Relaxed structures from a DFT study of 4H-SiC (P63mc) with Bi on 6.25% of the Si sites (3.0×10²¹ cm⁻³); periodic array of neutral dopants, site beside 4 C (quasi-cubic), at the undoped r2SCAN lattice

They can include metastable forms, forms that only their symmetry keeps from distorting, and reference structures, such as a clean host or a free molecule. Many lattices were held, and may come from another functional.

A doped cell (BiSi15C16), relaxed in r2SCAN on the undoped crystal's lattice:
{"group": "P3m1", "cell": {"a": 6.156, "c": 10.077}, "sites": [["Bi", "1c", "2/3", "1/3", 0.2518], ["C", "1a", 0, 0, 0.1876], ["C", "1a", 0, 0, 0.6871], ["C", "1b", "1/3", "2/3", 0.9319], ["C", "1c", "2/3", "1/3", 0.4642], ["C", "3d", 0.002, 0.501, 0.6906], ["C", "3d", 0.0377, 0.5189, 0.1775], ["C", "3d", 0.167, 0.334, 0.4378], ["C", "3d", 0.3329, 0.1664, 0.938], ["Si", "1a", 0, 0, 0.5004], ["Si", "1a", 0, 0, 0], ["Si", "1b", "1/3", "2/3", 0.7496], ["Si", "3d", 0.0056, 0.5028, 0.9932], ["Si", "3d", 0.0069, 0.5034, 0.5069], ["Si", "3d", 0.1669, 0.3339, 0.2498], ["Si", "3d", 0.3323, 0.1662, 0.75]]}

A doped cell (BiSi15C16), relaxed in r2SCAN on the undoped crystal's lattice:
{"group": "P3m1", "cell": {"a": 6.156, "c": 10.077}, "sites": [["Bi", "1a", 0, 0, 0.0047], ["C", "1a", 0, 0, 0.2189], ["C", "1a", 0, 0, 0.6893], ["C", "1b", "1/3", "2/3", 0.9359], ["C", "1c", "2/3", "1/3", 0.4379], ["C", "3d", 0.0014, 0.5007, 0.6846], ["C", "3d", 0.1683, 0.3366, 0.4415], ["C", "3d", 0.371, 0.1855, 0.9276], ["C", "3d", 0.5001, 0.0001, 0.187], ["Si", "1a", 0, 0, 0.5003], ["Si", "1b", "1/3", "2/3", 0.7468], ["Si", "1c", "2/3", "1/3", 0.2506], ["Si", "3d", 0.0001, 0.5001, 0.9988], ["Si", "3d", 0.0009, 0.5004, 0.5007], ["Si", "3d", 0.1699, 0.3398, 0.2571], ["Si", "3d", 0.3399, 0.1699, 0.7441]]}
